Relaxed point defects in C3H3O3N7 (P-1)

Each is one defect in a periodic cell, named by the atoms that it adds and removes. Nearby atoms may have rearranged, and its site needn't be the most stable one. Unless it was free, the lattice is the bulk crystal's, which may come from another functional.

Rh in place of one C atom (C17H18N42O18Rh, charge +2, atomic moments summing to 0.8 μB), loosely relaxed in r2SCAN+rVV10:
96
Lattice="7.0213 -7.3782 -0.0198 -2.1119 -5.452 -8.9918 8.2395 7.1927 0.0103" pbc="T T T"
N 7.755 -7.294 -8.87
C 9.082 -7.199 -8.841
N 2.543 -6.748 -8.706
C 3.915 -6.542 -8.718
N 5.813 0.119 -8.725
C 7.13 0.216 -8.669
H 7 -7.399 -8.123
N 6.58 -4.425 -8.105
N 11.551 -4.17 -8.122
N 8.736 -3.993 -8.072
N 5.499 -11.163 -8.04
N 1.37 -3.878 -7.915
H 9.744 -3.881 -7.827
H 10.635 -6.324 -7.707
N 3.611 -3.941 -7.683
H -0.538 -3.721 -7.727
C 9.853 -7.078 -7.577
H 0.396 -6.114 -7.444
H 4.263 -3.195 -7.352
C 7.86 0.313 -7.387
Rh 4.785 -5.678 -7.278
C 7.657 -4.233 -7.325
C 12.609 -4.096 -7.314
O 3.45 -0.99 -7.332
O 8.509 -0.984 -7.229
O 5.869 -7.389 -7.136
C 2.342 -3.924 -7.046
H 9.213 -6.83 -6.723
H 3.674 -6.356 -6.475
N 4.547 -0.907 -6.462
H 7.184 0.491 -6.547
O 5.136 -1.98 -6.377
O 10.158 -2.024 -6.256
N 9.565 -0.963 -6.31
O 7.141 -8.842 -6.13
N 6.548 -7.774 -6.006
N 7.695 -4.278 -5.943
N 12.677 -4.193 -5.943
O 4.786 0.131 -5.9
N 2.33 -3.982 -5.695
O 9.773 0.062 -5.685
N 6.564 -4.354 -5.444
N 11.612 -4.388 -5.341
N 1.206 -4.178 -5.183
O 6.533 -7.03 -5.042
N 5.552 -4.432 -4.915
N 10.733 -4.569 -4.641
N 12.494 -1.412 -4.556
N 8.51 2.813 -4.569
N 7.335 -1.42 -4.398
N 2.526 -1.043 -4.359
N 11.618 -1.511 -3.847
N 6.497 -1.625 -3.664
N 1.653 -1.321 -3.685
O 3.244 -5.767 -3.282
N 10.531 -1.628 -3.245
O 8.505 -5.856 -3.115
N 0.6 -1.648 -3.123
O 6.316 1.364 -3.093
N 5.449 -1.871 -3.024
O 2.907 -3.659 -2.783
N 3.503 -4.718 -2.723
O 8.011 -3.759 -2.719
O 6.055 3.498 -2.661
N 8.654 -4.784 -2.578
N 6.621 2.426 -2.577
H 5.918 -6.189 -2.491
H 9.077 1.019 -2.486
H 4.118 1.359 -2.269
O 4.625 -4.656 -1.886
C 10.613 -1.701 -1.892
C 0.598 -1.618 -1.752
O 7.769 2.481 -1.776
C 5.25 -5.956 -1.656
O 9.719 -4.63 -1.653
C 5.522 -1.699 -1.684
H 7.641 0.417 -1.582
H 12.697 0.492 -1.566
C 8.413 1.182 -1.63
H 13.748 -1.977 -1.426
H 8.482 -1.837 -1.394
H 2.705 0.689 -1.369
C 3.424 1.513 -1.438
H 3.336 -1.795 -1.177
N 9.489 -1.795 -1.166
N 11.694 -1.664 -1.091
N 7.682 5.521 -1.063
N 4.366 -1.674 -0.938
N 1.624 -1.524 -0.906
N 6.582 -1.413 -0.918
C 5.998 -5.845 -0.383
N 7.315 -5.726 -0.367
C 9.198 1.231 -0.376
N 10.497 1.47 -0.386
C 4.148 1.623 -0.14
N 5.452 1.641 -0.081

Al in place of one N atom (AlC18H18N41O18), loosely relaxed in r2SCAN+rVV10:
96
Lattice="7.0213 -7.3782 -0.0198 -2.1119 -5.452 -8.9918 8.2395 7.1927 0.0103" pbc="T T T"
N 7.725 -7.227 -8.873
N 2.559 -7.019 -8.798
C 3.883 -7.006 -8.809
C 9.047 -7.146 -8.717
C 7.151 0.228 -8.553
N 5.827 0.181 -8.526
N 6.513 -4.151 -8.108
N 1.444 -3.914 -8.095
N 3.644 -3.882 -8.13
N 8.705 -4.026 -8.008
N 11.611 -3.994 -8.014
N 5.562 -11 -7.941
H 4.655 -3.9 -7.896
H 5.71 -7.122 -7.767
H 9.683 -3.89 -7.718
H -0.461 -3.568 -7.656
C 4.638 -7.078 -7.533
H 0.572 -6.195 -7.491
C 9.695 -7.043 -7.387
H 10.451 -6.256 -7.396
C 2.552 -3.914 -7.354
C 7.566 -4.086 -7.297
C 7.975 0.316 -7.327
C 12.659 -3.813 -7.228
O 3.346 -0.938 -7.159
O 8.511 -1.019 -7.112
H 4.462 -6.171 -6.934
O 4.201 -8.222 -6.836
H 8.963 -6.885 -6.592
H 7.373 0.601 -6.459
O 5.086 -1.893 -6.263
N 4.465 -0.852 -6.314
N 9.577 -1.035 -6.195
N 2.659 -3.993 -5.979
O 10.015 -2.154 -6.018
N 7.611 -4.132 -5.921
N 12.62 -3.563 -5.837
O 6.585 -9.041 -5.725
O 9.925 0.01 -5.686
O 4.683 0.198 -5.741
N 6.916 -7.803 -5.542
N 1.593 -4.179 -5.379
Al 4.725 -8.725 -5.301
N 6.518 -4.198 -5.337
N 11.675 -4.16 -5.253
O 5.959 -7.18 -4.991
N 0.696 -4.349 -4.698
N 5.613 -4.258 -4.652
N 10.859 -4.633 -4.632
N 7.448 -1.22 -4.427
N 2.412 -1.274 -4.226
N 6.514 -1.335 -3.787
N 12.226 -1.551 -3.598
N 1.517 -1.439 -3.541
O 8.295 -5.812 -3.252
O 6.571 1.441 -3.343
O 3.385 -5.814 -3.237
N 11.045 -1.734 -3.224
N 5.419 -1.454 -3.228
N 0.43 -1.615 -2.972
O 8.011 -3.67 -2.873
O 2.98 -3.715 -2.752
O 6.214 3.541 -2.827
N 3.589 -4.763 -2.661
N 8.571 -4.741 -2.74
N 6.794 2.474 -2.738
H 9.123 0.983 -2.457
H 5.959 -6.222 -2.366
H 3.858 1.098 -2.446
O 9.677 -4.673 -1.887
O 4.667 -4.687 -1.769
C 10.9 -1.717 -1.816
C 5.47 -1.514 -1.849
O 7.842 2.509 -1.828
H 8.756 -1.894 -1.612
C 0.474 -1.598 -1.595
C 8.455 1.203 -1.619
C 3.242 1.4 -1.595
C 5.297 -5.98 -1.53
H 7.665 0.454 -1.534
H 3.349 -1.625 -1.355
H 12.755 0.459 -1.422
H 2.428 0.694 -1.425
N 9.694 -1.782 -1.216
H 13.61 -1.824 -1.125
N 4.35 -1.546 -1.12
N 6.548 -1.52 -1.065
N 11.851 -1.663 -0.886
N 1.556 -1.534 -0.827
N 7.599 5.578 -0.845
C 9.208 1.319 -0.352
C 4.062 1.542 -0.373
N 5.384 1.568 -0.437
C 6.059 -5.813 -0.269
N 7.379 -5.701 -0.26
N 10.527 1.401 -0.337

Al in place of one N atom (AlC18H18N41O18, charge +2, atomic moments summing to 1.4 μB), loosely relaxed in r2SCAN+rVV10:
96
Lattice="7.0213 -7.3782 -0.0198 -2.1119 -5.452 -8.9918 8.2395 7.1927 0.0103" pbc="T T T"
C 9.027 -7.119 -8.871
C 3.893 -6.949 -8.756
N 2.572 -7.062 -8.703
C 7.124 0.15 -8.63
N 5.802 0.084 -8.547
N 1.394 -3.909 -8.109
N 6.545 -4.098 -8.016
N 3.589 -3.834 -8
N 5.612 -11.06 -7.926
N 8.734 -3.896 -7.896
N 11.653 -3.949 -7.905
H 5.547 -6.097 -7.717
H 4.583 -3.778 -7.714
H -0.391 -3.686 -7.71
H 0.509 -6.14 -7.602
H 9.705 -3.74 -7.593
C 9.562 -6.976 -7.492
C 4.673 -6.721 -7.533
H 10.337 -6.206 -7.463
C 7.955 0.324 -7.417
C 2.444 -3.857 -7.303
C 7.588 -3.958 -7.197
C 12.744 -3.879 -7.16
O 5.177 -8.046 -7.065
O 8.575 -0.96 -7.142
O 3.154 -0.879 -7.146
H 8.775 -6.752 -6.766
H 4.055 -6.344 -6.712
H 7.328 0.608 -6.566
N 9.658 -0.852 -6.26
N 4.284 -0.785 -6.289
O 4.844 -1.853 -6.161
N 6.092 -7.926 -6.111
O 10.257 -1.901 -6.125
N 2.388 -3.852 -5.909
N 7.607 -3.95 -5.821
O 4.542 0.287 -5.784
O 6.525 -9.082 -5.713
O 6.533 -6.876 -5.721
N 12.775 -3.839 -5.742
O 9.882 0.226 -5.738
N 1.291 -3.93 -5.406
N 6.508 -4.131 -5.273
N 11.673 -4.214 -5.241
N 0.304 -4.011 -4.812
N 10.727 -4.521 -4.709
N 5.582 -4.305 -4.636
N 7.338 -1.261 -4.408
Al 14.002 -2.832 -4.297
N 2.208 -1.083 -4.211
N 12.618 -1.648 -3.772
N 6.428 -1.422 -3.744
N 1.304 -1.414 -3.618
N 11.471 -1.817 -3.313
O 8.261 -5.865 -3.18
N 5.35 -1.582 -3.152
O 6.526 1.198 -3.181
O 3.334 -5.824 -3.137
N 0.247 -1.807 -3.044
O 6.371 3.382 -2.977
O 2.905 -3.702 -2.789
O 8.031 -3.715 -2.826
N 8.579 -4.795 -2.701
N 6.905 2.239 -2.718
N 3.526 -4.739 -2.622
H 3.945 1.054 -2.439
H 5.891 -6.136 -2.272
H 9.249 0.817 -2.323
H 8.993 -2.138 -2.015
C 11.114 -1.768 -2.002
O 9.734 -4.724 -1.907
O 7.926 2.361 -1.876
C 5.445 -1.602 -1.775
O 4.59 -4.602 -1.723
C 0.357 -1.738 -1.631
C 3.303 1.355 -1.605
N 9.843 -1.847 -1.527
H 2.497 0.634 -1.455
C 8.557 1.063 -1.513
C 5.24 -5.873 -1.434
H 7.762 0.318 -1.409
H 3.344 -1.809 -1.257
H 12.703 0.568 -1.284
H 13.483 -1.863 -1.045
N 4.339 -1.678 -1.012
N 11.946 -1.638 -0.964
N 6.534 -1.491 -1.02
N 1.477 -1.641 -0.93
N 7.519 5.44 -0.842
C 4.08 1.518 -0.352
N 5.409 1.571 -0.325
C 6.04 -5.713 -0.193
N 7.364 -5.662 -0.237
N 9.85 -1.809 -0.177
C 9.264 1.316 -0.249
N 10.579 1.447 -0.221

Al in place of one N atom (AlC18H18N41O18, charge +4), loosely relaxed in r2SCAN+rVV10:
96
Lattice="7.0213 -7.3782 -0.0198 -2.1119 -5.452 -8.9918 8.2395 7.1927 0.0103" pbc="T T T"
N 2.56 -7.077 -8.88
C 3.896 -6.939 -8.903
C 8.981 -7.135 -8.778
C 7.166 0.109 -8.689
N 5.849 0.026 -8.558
N 1.404 -3.895 -8.125
N 6.586 -4.056 -7.974
N 3.601 -3.799 -8.032
N 5.636 -11.056 -7.901
N 11.674 -3.956 -7.875
N 8.788 -3.889 -7.858
H 0.57 -6.158 -7.708
H 5.429 -5.97 -7.742
H -0.363 -3.686 -7.695
H 4.584 -3.701 -7.733
C 4.611 -6.69 -7.644
H 9.771 -3.752 -7.561
C 8.028 0.301 -7.5
C 9.574 -7.007 -7.419
H 10.346 -6.23 -7.433
C 2.461 -3.834 -7.33
O 5.238 -7.99 -7.25
O 8.665 -0.975 -7.209
C 7.635 -3.934 -7.149
C 12.769 -3.88 -7.133
O 3.176 -0.906 -7.133
H 3.917 -6.426 -6.84
H 8.82 -6.779 -6.658
H 7.415 0.591 -6.639
N 9.714 -0.854 -6.304
N 4.335 -0.818 -6.3
O 4.903 -1.884 -6.214
N 5.792 -7.919 -6.059
O 10.291 -1.909 -6.097
N 2.41 -3.823 -5.935
N 7.658 -3.942 -5.783
O 4.593 0.246 -5.783
O 9.949 0.241 -5.818
O 6.357 -9.038 -5.745
N 12.793 -3.85 -5.71
O 5.787 -6.944 -5.361
N 1.321 -3.898 -5.431
N 11.695 -4.263 -5.216
N 6.549 -4.085 -5.224
N 0.324 -3.985 -4.847
N 10.749 -4.588 -4.694
N 5.636 -4.215 -4.562
N 7.39 -1.234 -4.54
Al 14.086 -2.925 -4.336
N 2.089 -0.97 -4.271
N 6.488 -1.424 -3.876
N 12.378 -1.864 -3.755
N 1.202 -1.339 -3.678
N 5.405 -1.619 -3.29
O 8.235 -5.781 -3.178
N 11.345 -1.819 -3.204
O 3.369 -5.913 -3.115
N 0.172 -1.79 -3.082
O 6.556 1.19 -3.11
O 6.408 3.375 -2.987
O 2.92 -3.786 -2.822
O 8.068 -3.623 -2.835
N 8.584 -4.72 -2.705
N 6.943 2.234 -2.685
N 3.55 -4.812 -2.625
H 3.908 1.072 -2.458
H 9.292 0.872 -2.279
H 5.931 -6.166 -2.235
O 9.744 -4.675 -1.916
C 10.973 -1.8 -1.877
C 5.476 -1.63 -1.927
H 8.812 -2.01 -1.841
O 7.945 2.388 -1.845
O 4.603 -4.643 -1.719
C 0.333 -1.757 -1.668
C 3.286 1.389 -1.615
H 2.464 0.689 -1.451
C 8.596 1.102 -1.465
C 5.269 -5.9 -1.405
H 3.358 -1.854 -1.432
N 9.712 -1.806 -1.382
H 7.804 0.354 -1.365
N 4.351 -1.714 -1.173
H 12.739 0.534 -1.245
N 6.556 -1.489 -1.146
H 13.519 -1.956 -1.023
N 1.476 -1.658 -1.009
N 11.856 -1.72 -0.889
N 7.525 5.399 -0.838
C 4.081 1.543 -0.372
N 5.412 1.61 -0.355
C 6.059 -5.718 -0.162
N 7.387 -5.661 -0.205
C 9.297 1.358 -0.198
N 10.629 1.465 -0.168
N 9.77 -1.753 -0.058

Al in place of one N atom (AlC18H18N41O18, charge -1, atomic moments summing to 0.7 μB), loosely relaxed in r2SCAN+rVV10:
96
Lattice="7.0213 -7.3782 -0.0198 -2.1119 -5.452 -8.9918 8.2395 7.1927 0.0103" pbc="T T T"
N 7.742 -7.251 -8.935
C 9.056 -7.156 -8.761
N 2.541 -7.042 -8.765
C 3.867 -7.034 -8.771
N 5.798 0.234 -8.552
C 7.121 0.281 -8.564
N 6.513 -4.181 -8.102
N 1.445 -3.919 -8.094
N 3.647 -3.894 -8.113
N 5.534 -10.943 -7.953
N 8.704 -4.049 -7.998
N 11.595 -4.009 -8.027
H 4.655 -3.927 -7.874
H 6.517 -10.828 -7.665
H 5.693 -7.191 -7.73
H 9.687 -3.924 -7.712
C 4.626 -7.097 -7.494
H 0.528 -6.15 -7.471
C 9.69 -7.042 -7.426
H 10.447 -6.256 -7.43
C 7.565 -4.124 -7.288
C 2.546 -3.917 -7.345
C 7.927 0.36 -7.326
C 12.637 -3.803 -7.233
O 3.353 -0.936 -7.182
O 8.447 -0.979 -7.122
H 4.498 -6.15 -6.944
O 4.138 -8.172 -6.721
H 8.944 -6.904 -6.64
H 7.313 0.646 -6.467
O 5.075 -1.886 -6.251
N 4.449 -0.847 -6.32
N 9.519 -1.018 -6.19
N 2.644 -3.985 -5.971
O 9.94 -2.142 -6.033
N 7.608 -4.179 -5.914
N 12.63 -3.633 -5.846
O 6.619 -9.128 -5.745
O 9.858 0.02 -5.666
O 4.66 0.205 -5.745
N 7.101 -7.819 -5.627
N 1.581 -4.188 -5.368
Al 4.965 -8.546 -5.251
N 6.513 -4.242 -5.333
N 11.645 -4.145 -5.272
O 6.124 -7.146 -4.957
N 0.696 -4.377 -4.679
N 5.608 -4.295 -4.65
N 10.817 -4.548 -4.613
N 7.432 -1.248 -4.4
N 2.446 -1.291 -4.205
N 6.501 -1.359 -3.754
N 12.302 -1.499 -3.618
N 1.529 -1.442 -3.547
O 8.333 -5.821 -3.26
N 11.12 -1.747 -3.265
O 6.563 1.429 -3.331
O 3.347 -5.811 -3.228
N 5.408 -1.475 -3.193
N 0.441 -1.621 -2.985
O 8.016 -3.688 -2.863
O 2.964 -3.705 -2.751
O 6.169 3.514 -2.772
N 3.569 -4.757 -2.662
N 8.587 -4.756 -2.732
N 6.77 2.46 -2.712
H 9.127 0.982 -2.452
H 5.94 -6.23 -2.388
H 3.879 1.117 -2.449
O 9.68 -4.682 -1.861
C 10.955 -1.732 -1.872
O 4.66 -4.682 -1.79
C 5.459 -1.532 -1.812
O 7.837 2.496 -1.812
H 8.816 -1.955 -1.694
C 0.471 -1.573 -1.612
C 8.458 1.193 -1.614
C 3.26 1.396 -1.592
C 5.289 -5.977 -1.545
H 7.674 0.438 -1.533
H 12.742 0.468 -1.429
H 2.458 0.673 -1.435
N 9.739 -1.804 -1.286
H 3.335 -1.63 -1.33
H 13.587 -1.785 -1.153
N 4.335 -1.561 -1.089
N 6.535 -1.545 -1.029
N 11.885 -1.663 -0.919
N 7.587 5.613 -0.875
N 1.544 -1.497 -0.829
C 4.075 1.529 -0.366
N 5.396 1.55 -0.423
C 6.047 -5.799 -0.284
N 7.362 -5.645 -0.276
C 9.208 1.303 -0.345
N 10.527 1.39 -0.327

Al in place of one N atom (AlC18H18N41O18, charge +1, atomic moments summing to 0.7 μB), loosely relaxed in r2SCAN+rVV10:
96
Lattice="7.0213 -7.3782 -0.0198 -2.1119 -5.452 -8.9918 8.2395 7.1927 0.0103" pbc="T T T"
N 7.696 -7.152 -8.739
C 9.041 -7.139 -8.684
N 2.634 -7.044 -8.748
C 3.955 -7.018 -8.722
N 5.897 0.176 -8.498
C 7.22 0.24 -8.519
N 6.459 -4.091 -8.161
N 3.626 -3.867 -8.166
N 8.654 -3.994 -8.099
N 1.427 -3.913 -8.126
N 5.566 -11.025 -7.952
N 11.613 -4.024 -8.039
H 4.638 -3.876 -7.932
H 9.633 -3.875 -7.811
H -0.45 -3.61 -7.673
H 5.735 -7.107 -7.566
H 10.538 -6.264 -7.454
H 0.656 -6.208 -7.465
C 4.65 -7.085 -7.408
C 9.771 -7.04 -7.394
C 7.527 -4.057 -7.366
C 2.537 -3.908 -7.388
C 12.656 -3.849 -7.251
C 8.043 0.323 -7.296
O 3.399 -0.941 -7.185
O 8.55 -1.03 -7.098
O 4.188 -8.25 -6.757
H 4.407 -6.195 -6.808
H 9.077 -6.844 -6.57
H 7.456 0.612 -6.42
N 4.508 -0.876 -6.307
O 5.103 -1.927 -6.242
N 9.591 -1.084 -6.18
N 7.599 -4.138 -5.994
N 2.65 -3.987 -6.013
O 9.999 -2.223 -6.006
N 12.593 -3.621 -5.848
O 6.603 -9.072 -5.707
O 4.726 0.172 -5.734
O 9.961 -0.058 -5.648
N 1.59 -4.186 -5.409
N 6.516 -4.249 -5.395
Al 4.722 -8.897 -5.296
N 6.82 -7.857 -5.343
N 11.654 -4.254 -5.283
O 5.813 -7.403 -4.704
N 10.836 -4.758 -4.696
N 0.697 -4.367 -4.726
N 5.624 -4.351 -4.698
N 7.522 -1.11 -4.398
N 2.498 -1.272 -4.203
N 11.756 -1.672 -3.765
N 6.616 -1.295 -3.734
N 1.612 -1.46 -3.513
O 6.499 1.667 -3.419
O 8.252 -5.773 -3.27
O 3.383 -5.894 -3.246
N 5.542 -1.494 -3.159
N 10.758 -1.713 -3.117
O 8.085 -3.604 -2.968
O 6.32 3.812 -2.997
N 0.533 -1.671 -2.938
N 8.584 -4.701 -2.8
O 3.014 -3.773 -2.827
N 6.801 2.69 -2.84
N 3.605 -4.825 -2.704
H 3.824 1.053 -2.467
H 8.984 1.078 -2.523
H 5.973 -6.282 -2.381
O 9.707 -4.655 -1.956
O 7.797 2.669 -1.892
O 4.683 -4.737 -1.814
C 5.591 -1.553 -1.782
C 10.699 -1.718 -1.735
C 8.349 1.331 -1.669
C 0.569 -1.624 -1.565
H 7.512 0.639 -1.565
C 3.219 1.401 -1.625
C 5.312 -6.022 -1.55
H 12.766 0.422 -1.419
H 2.377 0.734 -1.439
H 3.466 -1.656 -1.338
H 8.512 -1.732 -1.313
H 13.724 -1.918 -1.12
N 4.459 -1.589 -1.075
N 9.533 -1.714 -1.045
N 6.655 -1.545 -0.969
N 11.743 -1.702 -0.902
N 1.638 -1.534 -0.787
N 7.685 5.551 -0.82
N 5.364 1.581 -0.473
C 9.13 1.409 -0.415
C 4.042 1.545 -0.407
N 10.453 1.469 -0.422
C 6.07 -5.841 -0.29
N 7.39 -5.723 -0.272

Al in place of one N atom (AlC18H18N41O18, charge +3, atomic moments summing to 0.7 μB), loosely relaxed in r2SCAN+rVV10:
96
Lattice="7.0213 -7.3782 -0.0198 -2.1119 -5.452 -8.9918 8.2395 7.1927 0.0103" pbc="T T T"
C 3.908 -6.922 -8.88
C 8.985 -7.156 -8.849
N 2.589 -7.064 -8.849
C 7.161 0.115 -8.682
N 5.844 0.019 -8.552
N 1.411 -3.89 -8.104
N 6.559 -4.094 -7.97
N 3.612 -3.813 -8.009
N 5.634 -11.072 -7.893
N 11.675 -3.988 -7.857
N 8.748 -3.938 -7.83
H 0.574 -6.166 -7.713
H 5.454 -5.967 -7.726
H 4.605 -3.751 -7.721
H -0.366 -3.693 -7.688
C 4.634 -6.686 -7.632
C 9.551 -7.019 -7.48
H 10.317 -6.237 -7.474
H 9.718 -3.783 -7.522
C 8.026 0.303 -7.494
C 2.47 -3.843 -7.311
O 5.271 -7.994 -7.249
O 8.657 -0.976 -7.207
O 3.156 -0.909 -7.158
C 7.596 -3.982 -7.136
C 12.771 -3.908 -7.122
H 3.954 -6.441 -6.811
H 8.776 -6.788 -6.741
H 7.422 0.598 -6.631
N 9.737 -0.852 -6.338
N 4.313 -0.797 -6.316
O 4.886 -1.855 -6.205
O 10.335 -1.9 -6.166
N 5.844 -7.937 -6.07
N 2.409 -3.832 -5.916
N 7.608 -3.997 -5.762
O 9.973 0.24 -5.848
O 4.559 0.28 -5.819
O 6.386 -9.068 -5.74
N 12.8 -3.879 -5.695
O 5.881 -6.957 -5.38
N 1.317 -3.899 -5.411
N 11.697 -4.272 -5.202
N 6.494 -4.118 -5.221
N 0.322 -3.977 -4.826
N 10.745 -4.579 -4.682
N 5.559 -4.23 -4.584
N 7.417 -1.183 -4.5
Al 14.055 -2.876 -4.316
N 2.098 -0.973 -4.27
N 6.495 -1.355 -3.855
N 12.417 -1.842 -3.772
N 1.213 -1.339 -3.671
N 11.321 -1.775 -3.302
N 5.409 -1.52 -3.281
O 3.355 -5.892 -3.097
O 8.231 -5.812 -3.145
N 0.182 -1.775 -3.074
O 6.56 1.21 -3.136
O 6.416 3.391 -2.971
O 2.913 -3.767 -2.788
O 8.038 -3.654 -2.807
N 8.568 -4.743 -2.682
N 6.949 2.245 -2.687
N 3.54 -4.795 -2.596
H 3.922 1.078 -2.435
H 9.293 0.86 -2.279
H 5.902 -6.166 -2.225
C 11.001 -1.786 -1.955
O 9.738 -4.68 -1.9
H 8.846 -1.998 -1.93
C 5.489 -1.564 -1.905
O 7.948 2.379 -1.843
O 4.592 -4.637 -1.689
C 0.332 -1.745 -1.66
C 3.293 1.392 -1.596
N 9.739 -1.793 -1.462
C 8.594 1.081 -1.467
C 5.25 -5.902 -1.388
H 3.391 -1.826 -1.42
H 7.795 0.335 -1.385
H 2.479 0.682 -1.434
N 4.374 -1.67 -1.16
H 12.714 0.539 -1.225
N 6.568 -1.437 -1.135
H 13.51 -1.955 -1.027
N 11.872 -1.731 -0.953
N 1.473 -1.638 -1
N 7.521 5.395 -0.833
C 4.086 1.548 -0.352
N 5.417 1.605 -0.331
N 7.376 -5.666 -0.198
C 9.286 1.328 -0.198
N 10.604 1.426 -0.158
C 6.051 -5.732 -0.149
N 9.778 -1.767 -0.134

Al in place of one N atom (AlC18H18N41O18, charge -2), loosely relaxed in r2SCAN+rVV10:
96
Lattice="7.0213 -7.3782 -0.0198 -2.1119 -5.452 -8.9918 8.2395 7.1927 0.0103" pbc="T T T"
N 2.672 -7.241 -8.566
N 7.732 -7.171 -8.625
C 9.053 -7.098 -8.62
C 3.964 -6.954 -8.606
C 7.091 0.042 -8.581
N 5.771 0.141 -8.553
N 5.735 -11.284 -8.176
N 1.478 -4.195 -8.209
N 11.772 -4.063 -8.204
N 3.769 -3.829 -7.97
H -0.241 -3.965 -7.941
N 6.797 -4.024 -7.949
N 8.996 -4.049 -7.901
H 10.004 -3.989 -7.682
H 10.646 -6.276 -7.489
H 0.452 -6.236 -7.544
H 5.589 -6.116 -7.517
C 2.545 -4.024 -7.455
C 9.833 -6.992 -7.365
C 4.776 -6.83 -7.379
C 12.855 -4.088 -7.427
C 7.91 0.207 -7.361
H 4.499 -3.632 -7.297
O 5.348 -8.17 -7.18
C 7.867 -4.097 -7.177
O 8.551 -1.075 -7.108
O 3.407 -0.922 -7.098
H 9.199 -6.72 -6.516
H 4.17 -6.571 -6.507
H 7.29 0.482 -6.504
O 6.994 -9.272 -6.268
N 6.448 -8.187 -6.322
N 9.65 -0.962 -6.247
N 4.488 -0.865 -6.203
O 10.277 -1.997 -6.144
O 5.056 -1.928 -6.068
N 12.846 -4.158 -6.045
N 2.484 -4.08 -6.042
N 7.842 -4.209 -5.799
O 6.74 -7.163 -5.731
O 9.856 0.107 -5.706
O 4.737 0.198 -5.666
N 11.691 -4.362 -5.624
N 1.394 -4.283 -5.502
N 6.692 -4.343 -5.355
N 10.677 -4.573 -5.157
N 0.478 -4.469 -4.846
N 5.699 -4.471 -4.817
N 12.64 -1.409 -4.292
N 2.266 -1.199 -4.289
N 7.379 -1.171 -4.29
N 11.724 -1.462 -3.616
N 1.393 -1.426 -3.599
N 6.498 -1.38 -3.603
O 8.141 -5.63 -3.384
O 3.352 -5.802 -3.299
N 5.65 2.344 -3.2
N 0.337 -1.688 -3.002
N 5.441 -1.614 -3.008
N 10.633 -1.498 -3.041
N 8.338 -4.472 -2.921
O 2.991 -3.683 -2.878
N 3.603 -4.734 -2.766
O 9.495 -4.024 -2.782
H 6.08 -6.054 -2.572
O 7.34 -3.754 -2.596
H 3.512 0.95 -2.6
O 6.042 1.258 -2.642
O 5.437 3.254 -2.335
H 9.183 2.287 -2.178
O 4.699 -4.632 -1.931
H 8.267 0.828 -1.81
C 5.398 -5.896 -1.731
C 10.667 -1.621 -1.673
C 0.413 -1.73 -1.625
C 5.528 -1.626 -1.635
H 12.88 0.517 -1.631
C 3.21 0.857 -1.562
H 2.232 0.424 -1.402
C 8.593 1.798 -1.392
H 8.559 -1.79 -1.247
H 3.457 -1.97 -1.139
H 13.558 -1.778 -1.137
N 9.542 -1.706 -0.95
O 7.518 2.587 -0.985
N 4.448 -1.871 -0.879
N 1.492 -1.801 -0.852
N 11.73 -1.584 -0.87
N 6.592 -1.382 -0.871
N 7.543 5.577 -0.869
Al 5.86 1.983 -0.834
C 3.983 1.346 -0.591
C 6.179 -5.791 -0.478
N 7.497 -5.807 -0.493
C 9.446 1.566 -0.197
N 10.769 1.56 -0.222

Ge in place of one N atom (C18GeH18N41O18, charge -1), loosely relaxed in r2SCAN+rVV10:
96
Lattice="7.0213 -7.3782 -0.0198 -2.1119 -5.452 -8.9918 8.2395 7.1927 0.0103" pbc="T T T"
C 3.955 -7.067 -8.652
N 2.634 -7.135 -8.59
C 9.062 -7.026 -8.601
N 5.702 0.175 -8.608
C 7.023 0.214 -8.609
N 7.743 -7.051 -8.526
N 5.569 -11.234 -8.083
N 1.461 -4.053 -8.105
N 6.543 -4.066 -8.099
N 11.611 -4.089 -8.092
N 3.657 -3.948 -8.079
N 8.733 -3.923 -8.048
H 4.658 -3.886 -7.825
H 9.727 -3.863 -7.78
H -0.454 -3.802 -7.809
H 5.569 -6.197 -7.578
C 4.813 -6.975 -7.45
H 10.71 -6.263 -7.487
H 0.375 -6.155 -7.482
C 9.876 -6.955 -7.37
C 7.813 0.305 -7.361
O 5.511 -8.251 -7.347
C 12.697 -4.075 -7.32
C 2.544 -4.004 -7.331
C 7.616 -4.008 -7.312
O 8.413 -1 -7.168
O 3.417 -0.917 -7.153
O 7.285 -9.237 -6.515
N 6.671 -8.183 -6.543
H 4.22 -6.808 -6.545
H 9.267 -6.704 -6.499
H 7.178 0.552 -6.505
O 10.123 -2.024 -6.26
N 9.545 -0.961 -6.301
N 4.497 -0.928 -6.279
O 5.041 -2.017 -6.203
N 2.624 -4.048 -5.956
O 6.877 -7.163 -5.91
N 7.688 -4.072 -5.937
N 12.779 -4.142 -5.947
O 4.785 0.099 -5.689
O 9.786 0.082 -5.734
N 11.701 -4.327 -5.356
N 1.545 -4.19 -5.361
N 6.622 -4.293 -5.345
N 5.738 -4.493 -4.657
N 10.813 -4.493 -4.67
N 0.644 -4.318 -4.678
Ge 4.829 -8.5 -4.324
N 7.361 -1.274 -4.33
N 2.327 -1.142 -4.319
N 11.535 -1.5 -3.604
N 6.463 -1.405 -3.645
N 1.45 -1.321 -3.614
O 8.396 -5.781 -3.289
O 6.487 1.446 -3.294
O 3.247 -5.662 -3.236
N 10.417 -1.621 -2.972
N 0.369 -1.525 -3.041
N 5.381 -1.546 -3.049
O 2.997 -3.52 -2.808
N 8.62 -4.747 -2.678
N 3.529 -4.613 -2.692
O 8.024 -3.692 -2.727
N 6.654 2.483 -2.662
O 5.985 3.501 -2.671
H 5.841 -6.149 -2.467
H 9.083 1.044 -2.455
H 3.934 1.129 -2.474
O 9.709 -4.719 -1.798
O 4.624 -4.587 -1.808
O 7.789 2.579 -1.827
C 0.386 -1.555 -1.664
C 5.475 -1.609 -1.676
C 5.21 -5.904 -1.608
C 10.566 -1.64 -1.643
C 8.431 1.291 -1.612
C 3.304 1.352 -1.608
H 7.651 0.537 -1.501
H 2.51 0.611 -1.5
H 12.646 0.554 -1.498
H 13.484 -1.789 -1.203
H 3.379 -1.743 -1.145
H 8.489 -1.73 -1.086
N 4.378 -1.674 -0.903
N 6.571 -1.569 -0.926
N 11.687 -1.593 -0.868
N 1.456 -1.523 -0.871
N 7.491 5.61 -0.934
N 9.477 -1.657 -0.832
C 6.016 -5.816 -0.369
N 7.338 -5.783 -0.401
C 4.109 1.431 -0.368
C 9.207 1.423 -0.359
N 5.43 1.49 -0.397
N 10.525 1.517 -0.368
